Relaxed point defects in BaSn3O4 (P-62c)

Each is one defect in a periodic cell, named by the atoms that it adds and removes. Nearby atoms may have rearranged, and its site needn't be the most stable one. Unless it was free, the lattice is the bulk crystal's, which may come from another functional.

One interstitial Ag atom (AgBa6O24Sn18, charge +3, atomic moments summing to 1.6 μB), loosely relaxed in r2SCAN:
49
Lattice="7.7079 0 -6.0686 -3.8539 6.6752 -6.0686 3.8539 6.6752 6.0686" pbc="T T T"
Sn 1.904 5.503 -7.601
Sn 5.843 5.591 -7.599
Sn 3.786 8.971 -7.598
Ag 7.695 0.022 -6.06
O 6.09 2.776 -6.07
O 2.403 4.188 -6.084
O -0.682 6.672 -6.074
O 6.72 6.68 -6.077
O 2.409 9.194 -6.075
O 6.139 10.592 -6.07
Sn 5.704 1.397 -4.583
Sn -1.675 7.703 -4.604
Sn 1.929 7.872 -4.552
Sn 7.521 10.944 -4.581
O 3.816 2.25 -4.506
Ba 0.096 4.405 -4.533
Sn 3.773 4.434 -4.545
Ba 7.69 4.578 -4.527
Sn 5.83 7.755 -4.541
O -0.009 8.924 -4.532
O 7.71 8.885 -4.504
Ba 3.768 11.082 -4.528
O -0.923 6.653 -3.06
O 6.207 10.825 -3.056
O 6.245 2.598 -3.047
O 2.402 4.165 -3.006
O 6.76 6.693 -3.012
O 2.366 9.209 -3.021
Ba 3.906 2.31 -1.525
Sn -0.212 2.429 -1.462
O 0.003 4.487 -1.529
O 7.688 4.478 -1.506
Sn 9.582 5.3 -1.459
Sn 1.918 5.484 -1.492
Sn 5.866 5.636 -1.479
Ba 0.026 8.801 -1.53
Sn 3.74 8.942 -1.497
Ba 7.595 8.93 -1.529
O 3.86 11.106 -1.53
Sn 2.182 12.313 -1.485
O 2.366 4.127 0.018
O 6.804 6.696 0.036
O 2.358 9.244 0.027
Sn 3.746 4.392 1.529
Sn 5.872 7.761 1.539
Sn 1.909 7.897 1.531
O 6.818 6.693 3.046
O 2.37 9.241 3.043
O 2.364 4.114 3.05

One interstitial Ag atom (AgBa6O24Sn18, charge +2, atomic moments summing to 0.8 μB), loosely relaxed in r2SCAN:
49
Lattice="7.7079 0 -6.0686 -3.8539 6.6752 -6.0686 3.8539 6.6752 6.0686" pbc="T T T"
Sn 1.921 5.484 -7.6
Sn 5.873 5.596 -7.621
Sn 3.796 8.949 -7.612
O 6.131 2.698 -6.087
O 2.405 4.162 -6.086
O -0.667 6.697 -6.07
O 6.749 6.664 -6.083
O 2.42 9.186 -6.084
O 6.115 10.612 -6.094
Sn 5.708 1.331 -4.584
Sn 3.788 4.415 -4.559
Sn 5.846 7.736 -4.557
Sn -1.672 7.756 -4.567
Sn 1.949 7.87 -4.557
Sn 7.499 10.936 -4.606
Ba 3.777 11.08 -4.552
O 3.827 2.242 -4.531
Ba 0.081 4.426 -4.537
Ba 7.683 4.514 -4.548
O 0.054 8.929 -4.534
O 7.711 8.877 -4.536
O 6.249 2.557 -3.058
O 6.212 10.799 -3.055
O 2.408 4.16 -3.026
O -0.86 6.659 -3.049
O 6.77 6.675 -3.03
O 2.401 9.204 -3.023
Ba 3.924 2.312 -1.527
Sn -0.174 2.386 -1.508
O 7.662 4.435 -1.542
O 0.009 4.466 -1.535
Sn 9.542 5.331 -1.525
Sn 1.919 5.47 -1.501
Sn 5.867 5.608 -1.504
Ba 0.029 8.828 -1.534
Sn 3.772 8.943 -1.5
Ba 7.64 8.909 -1.533
O 3.875 11.104 -1.526
Sn 2.21 12.333 -1.479
O 2.385 4.114 0.005
O 6.805 6.673 0.017
O 2.377 9.238 0.012
Ag 0.027 13.321 -0.003
Sn 3.753 4.381 1.533
Sn 5.89 7.753 1.526
Sn 1.917 7.888 1.513
O 2.36 4.064 3.026
O 6.848 6.687 3.033
O 2.362 9.239 3.021

One interstitial Ag atom (AgBa12O48Sn36, charge +1), relaxed in r2SCAN:
97
Lattice="-11.5618 -6.6752 0 0 -13.3504 0 -7.7079 0 12.1372" pbc="T T T"
Sn -7.789 -15.641 1.513
Ba -11.553 -15.52 1.527
Sn -5.676 -12.281 1.511
Sn -9.637 -12.134 1.513
Sn -2.001 -12.017 1.506
O -11.555 -11.172 1.527
O -3.884 -11.104 1.528
Sn -11.71 -9.085 1.505
Ba -7.656 -8.931 1.528
Sn -3.93 -8.942 1.521
Sn -9.391 -5.605 1.503
Sn -1.844 -5.611 1.518
Sn -5.767 -5.475 1.521
O -7.66 -4.433 1.527
Ba -3.9 -2.248 1.528
O -13.043 -17.431 3.031
O -9.173 -15.903 3.029
O -12.482 -13.364 3.033
O -4.76 -13.352 3.026
O -9.178 -10.806 3.032
O -13.063 -9.264 3.03
O -5.324 -9.209 3.037
O -8.562 -6.691 3.027
O -5.305 -4.135 3.037
Sn -11.631 -17.712 4.538
Sn -13.524 -7.901 4.537
Sn -9.515 -7.768 4.535
O -11.554 -15.576 4.553
Sn -9.659 -14.575 4.556
Sn -13.383 -14.449 4.556
Sn -5.669 -14.432 4.554
Ba -11.559 -11.152 4.556
Ba -3.865 -11.111 4.556
Sn -7.782 -11.047 4.556
O -7.706 -8.906 4.554
Sn -5.814 -7.886 4.56
Ba -7.676 -4.445 4.556
Sn -3.911 -4.369 4.559
O -3.854 -2.222 4.554
O -13.026 -17.483 6.051
O -9.169 -15.907 6.068
O -12.468 -13.362 6.07
O -4.764 -13.343 6.067
O -9.179 -10.81 6.068
O -13.029 -9.225 6.052
O -5.332 -9.225 6.072
O -8.619 -6.678 6.051
O -5.312 -4.123 6.071
O -15.405 -17.795 7.571
Sn -15.493 -15.652 7.58
Ba -11.574 -15.589 7.569
Sn -13.377 -12.27 7.578
Sn -5.658 -12.251 7.584
Sn -9.674 -12.131 7.586
O -11.563 -11.13 7.57
Sn -11.626 -8.983 7.564
Ba -15.391 -8.905 7.569
Ba -7.708 -8.878 7.57
Sn -9.525 -5.582 7.563
Sn -13.517 -5.465 7.564
Sn -5.797 -5.457 7.58
O -7.695 -4.459 7.571
Sn -7.776 -2.322 7.585
O -13.028 -17.497 9.09
O -16.884 -15.904 9.105
O -12.462 -13.354 9.1
O -16.885 -10.8 9.106
O -9.214 -10.771 9.096
O -13.014 -9.217 9.089
O -16.274 -6.662 9.091
O -8.63 -6.67 9.087
O -9.185 -2.6 9.094
Ba -15.359 -17.768 10.599
O -11.592 -15.602 10.596
Sn -9.708 -14.689 10.62
Sn -17.355 -14.572 10.617
Sn -13.383 -14.423 10.614
Sn -15.495 -11.059 10.616
Ba -11.606 -11.101 10.599
Sn -7.858 -10.946 10.62
O -15.373 -8.919 10.596
O -7.71 -8.86 10.595
Sn -13.479 -7.877 10.605
Sn -17.103 -7.743 10.618
Sn -9.557 -7.739 10.605
Ba -7.695 -4.509 10.599
Sn -11.632 -4.412 10.605
O -16.895 -15.919 12.134
O -12.448 -13.354 12.134
O -16.89 -10.785 12.134
O -9.266 -10.649 12.13
O -13.019 -9.205 12.132
Ag -19.262 -6.679 12.132
O -16.137 -6.676 12.129
O -8.636 -6.679 12.131
O -13.013 -4.15 12.13
O -9.264 -2.71 12.131

One interstitial Ag atom (AgBa12O48Sn36, charge -1), relaxed in r2SCAN:
97
Lattice="-11.5618 -6.6752 0 0 -13.3504 0 -7.7079 0 12.1372" pbc="T T T"
Ag -11.566 -20.019 0.018
O -9.162 -15.863 0.002
O -9.156 -10.832 0
O -1.554 -10.677 0
Ba -11.546 -15.56 1.516
Sn -7.759 -15.615 1.513
Sn -5.714 -12.253 1.509
Sn -9.646 -12.167 1.516
Sn -2.017 -12.09 1.52
O -11.56 -11.198 1.517
O -3.921 -11.079 1.52
Sn -11.644 -9.044 1.511
Ba -7.709 -8.913 1.514
Sn -3.944 -8.947 1.522
Sn -9.459 -5.551 1.506
Sn -1.833 -5.61 1.523
Sn -5.775 -5.45 1.523
O -7.633 -4.405 1.521
Ba -3.866 -2.206 1.512
O -13.026 -17.453 3.032
O -9.136 -15.858 3.046
O -12.482 -13.378 3.042
O -4.82 -13.332 3.041
O -9.159 -10.853 3.045
O -13.05 -9.217 3.028
O -5.348 -9.194 3.042
O -8.605 -6.685 3.022
O -5.295 -4.112 3.045
Sn -11.629 -17.729 4.541
Ba -11.555 -11.13 4.535
Ba -3.865 -11.116 4.535
Sn -13.518 -7.869 4.534
Sn -9.544 -7.751 4.534
Ba -7.694 -4.433 4.537
O -11.542 -15.583 4.563
Sn -9.659 -14.556 4.566
Sn -13.372 -14.466 4.559
Sn -5.687 -14.427 4.567
Sn -7.773 -11.045 4.569
O -7.731 -8.902 4.565
Sn -5.846 -7.881 4.561
Sn -3.904 -4.338 4.558
O -3.857 -2.196 4.559
O -13.03 -9.215 6.049
O -13.036 -17.469 6.055
O -9.163 -15.892 6.078
O -12.472 -13.36 6.068
O -4.768 -13.334 6.075
O -9.179 -10.817 6.078
O -5.34 -9.216 6.07
O -8.619 -6.667 6.054
O -5.312 -4.116 6.068
O -15.427 -17.785 7.571
Sn -15.486 -15.644 7.57
Ba -11.557 -15.574 7.596
Sn -13.393 -12.256 7.565
Sn -5.686 -12.25 7.597
Sn -9.672 -12.149 7.605
O -11.566 -11.137 7.567
Sn -11.627 -8.991 7.562
Ba -15.406 -8.888 7.595
Ba -7.717 -8.892 7.599
Sn -9.514 -5.562 7.565
Sn -13.538 -5.451 7.565
Sn -5.8 -5.464 7.57
O -7.683 -4.444 7.568
Sn -7.759 -2.297 7.598
O -13.045 -17.486 9.086
O -16.872 -15.848 9.093
O -12.528 -13.355 9.09
O -16.849 -10.837 9.092
O -9.203 -10.807 9.111
O -13.013 -9.219 9.084
O -8.619 -6.652 9.081
O -16.318 -6.649 9.106
O -9.157 -2.565 9.103
Ba -15.406 -17.773 10.618
O -11.617 -15.608 10.616
Sn -9.709 -14.604 10.613
Sn -17.361 -14.531 10.622
Sn -13.413 -14.439 10.622
Sn -15.464 -11.065 10.62
Ba -11.583 -11.124 10.618
Sn -7.797 -10.973 10.631
O -15.356 -8.926 10.61
O -7.713 -8.819 10.618
Sn -13.498 -7.877 10.606
Sn -17.18 -7.778 10.622
Sn -9.545 -7.73 10.606
Ba -7.688 -4.461 10.618
Sn -11.645 -4.389 10.609
O -12.506 -13.34 12.133
O -13.023 -9.188 12.132
O -16.182 -6.666 12.13
O -8.641 -6.675 12.135
O -13.017 -4.137 12.134
O -9.243 -2.671 12.129

One interstitial Ag atom (AgBa12O48Sn36, atomic moments summing to 0.6 μB), relaxed in r2SCAN:
97
Lattice="-11.5618 -6.6752 0 0 -13.3504 0 -7.7079 0 12.1372" pbc="T T T"
O -9.174 -15.891 0.001
O -9.17 -10.809 0
Ag -11.56 -6.673 0.011
Sn -7.777 -15.629 1.517
Ba -11.549 -15.54 1.523
Sn -5.692 -12.269 1.513
Sn -9.642 -12.147 1.518
Sn -2.012 -12.054 1.516
O -11.557 -11.184 1.522
O -3.903 -11.091 1.524
Sn -11.676 -9.066 1.511
Ba -7.684 -8.921 1.522
Sn -3.934 -8.946 1.521
Sn -9.427 -5.576 1.51
Sn -1.838 -5.608 1.52
Sn -5.775 -5.464 1.521
O -7.649 -4.419 1.524
Ba -3.883 -2.227 1.522
O -13.037 -17.44 3.032
O -9.157 -15.883 3.041
O -12.482 -13.37 3.037
O -4.785 -13.342 3.037
O -9.171 -10.826 3.042
O -13.056 -9.244 3.029
O -5.335 -9.202 3.039
O -8.581 -6.686 3.026
O -5.301 -4.124 3.041
Sn -11.633 -17.718 4.54
Ba -11.557 -11.143 4.55
Sn -13.52 -7.889 4.537
Sn -9.526 -7.758 4.536
O -11.549 -15.579 4.559
Sn -9.659 -14.568 4.564
Sn -13.379 -14.457 4.558
Sn -5.676 -14.428 4.563
Ba -3.866 -11.112 4.55
Sn -7.781 -11.045 4.566
O -7.717 -8.904 4.559
Sn -5.83 -7.882 4.56
Ba -7.685 -4.439 4.551
Sn -3.907 -4.355 4.559
O -3.855 -2.21 4.557
O -13.033 -17.476 6.054
O -9.167 -15.9 6.076
O -12.47 -13.361 6.069
O -4.764 -13.339 6.075
O -9.18 -10.812 6.077
O -13.029 -9.222 6.052
O -5.336 -9.22 6.071
O -8.618 -6.672 6.054
O -5.312 -4.12 6.069
O -15.416 -17.788 7.574
Sn -15.491 -15.647 7.576
Ba -11.566 -15.583 7.582
Sn -13.385 -12.265 7.573
Sn -5.667 -12.252 7.594
Sn -9.673 -12.136 7.599
O -11.565 -11.133 7.572
Sn -11.625 -8.986 7.564
Ba -15.397 -8.897 7.582
Ba -7.713 -8.884 7.584
Sn -9.521 -5.571 7.564
Sn -13.529 -5.46 7.566
Sn -5.798 -5.46 7.576
O -7.689 -4.452 7.573
Sn -7.771 -2.311 7.595
O -13.037 -17.492 9.09
O -16.88 -15.877 9.099
O -12.492 -13.356 9.096
O -16.867 -10.816 9.099
O -9.209 -10.785 9.107
O -13.013 -9.218 9.089
O -16.292 -6.656 9.102
O -8.625 -6.66 9.086
O -9.174 -2.585 9.103
Ba -15.384 -17.771 10.61
O -11.604 -15.605 10.611
Sn -17.358 -14.553 10.621
Sn -9.71 -14.646 10.618
Sn -13.397 -14.429 10.619
Sn -15.481 -11.061 10.62
Ba -11.594 -11.113 10.61
Sn -7.826 -10.96 10.625
O -15.365 -8.922 10.608
O -7.712 -8.84 10.611
Sn -13.491 -7.876 10.608
Sn -17.142 -7.761 10.62
Sn -9.552 -7.737 10.607
Ba -7.691 -4.484 10.61
Sn -11.637 -4.4 10.609
O -12.476 -13.348 12.135
O -9.261 -10.668 12.135
O -13.021 -9.198 12.133
O -16.168 -6.67 12.133
O -8.638 -6.676 12.134
O -13.016 -4.143 12.133
O -9.251 -2.685 12.132
